Relaxed surfaces of ScAgBr4 (Cmmm)

Miller indices refer to the conventional cell with roughly a = 9.6 Å, b = 8.9 Å, c = 3.9 Å. A slab's termination, or an adsorbate's site, needn't be the most stable one. Unless it was free, the lattice is the bulk crystal's, which may come from another functional.

A (100) slab (3 Ag, 12 Br and 3 Sc atoms), relaxed in r2SCAN:
18
Lattice="3.9904 0 0 0 9.0382 0 0 0 28.3309" pbc="T T F"
Br 1.995 0 7.414
Br 0 2.638 9.144
Br 0 6.401 9.144
Sc 0 0 9.193
Ag 1.995 4.519 9.441
Br 1.995 0 11.032
Br 1.995 4.519 12.36
Ag 1.995 0 14.165
Br 0 1.907 14.165
Sc 0 4.519 14.165
Br 0 7.131 14.165
Br 1.995 4.519 15.971
Br 1.995 0 17.299
Ag 1.995 4.519 18.89
Sc 0 0 19.138
Br 0 2.638 19.187
Br 0 6.401 19.187
Br 1.995 0 20.917

A (110) slab (4 Ag, 16 Br and 4 Sc atoms), relaxed in r2SCAN with the first 10 atoms held:
24
Lattice="6.669 0 0 0 7.9807 0 0 0 28.1935" pbc="T T F"
Br 1.876 1.995 12.001
Br 1.876 5.986 12.001
Br 5.44 0 12.698
Br 5.44 3.99 12.698
Ag 4.151 1.995 14.097
Ag 4.151 5.986 14.097
Br 2.863 0 15.495
Br 2.863 3.99 15.495
Br 6.426 1.995 16.193
Br 6.426 5.986 16.193
Br 2.151 0.18 8.725
Br 2.151 3.811 8.725
Br 5.954 5.986 9.44
Br 5.729 1.995 9.618
Ag 3.336 5.986 9.621
Sc 0.54 0.079 10.708
Sc 0.54 3.911 10.708
Sc 1.094 4.07 17.486
Sc 1.094 7.902 17.486
Ag 4.967 1.995 18.573
Br 2.573 5.986 18.575
Br 2.349 1.995 18.753
Br 6.152 4.17 19.468
Br 6.152 7.801 19.468

A (111) slab (5 Ag, 20 Br and 5 Sc atoms), relaxed in r2SCAN with the first 14 atoms held:
30
Lattice="6.669 0 0 0.5445 7.7526 0 0 0 30.7426" pbc="T T F"
Ag 3.062 0.232 11.95
Sc 6.669 4.108 11.95
Br 1.774 2.458 12.941
Br 1.332 6.187 13.029
Br 5.337 4.083 14.292
Br 4.351 0.059 14.381
Ag 3.062 2.285 15.371
Sc 6.669 6.162 15.371
Br 1.774 4.511 16.362
Br 0.787 0.488 16.45
Br 5.337 6.137 17.714
Br 4.351 2.113 17.802
Sc 6.125 0.463 18.793
Ag 3.062 4.339 18.793
Br 6.366 3.652 6.754
Br 5.358 0.301 7.403
Ag 6.146 5.687 8.465
Sc 6.766 1.999 8.662
Br 1.961 0.432 9.311
Br 1.529 4.138 9.808
Br 5.288 2.09 10.831
Br 4.895 5.734 10.896
Br 1.774 6.59 19.846
Br 0.837 2.481 19.912
Br 4.596 0.432 20.935
Br 4.164 4.139 21.432
Sc 6.027 2.571 22.08
Ag 0.523 6.637 22.278
Br 0.767 4.27 23.34
Br 6.428 0.919 23.988
